Relaxed crystal structures

PtF2 (Pbca), relaxed in r2SCAN:
{"group": "Pbca", "cell": {"a": 5.294, "b": 5.641, "c": 5.35}, "sites": [["Pt", "4a", 0, 0, 0], ["F", "8c", 0.1531, 0.1653, 0.3467]]}
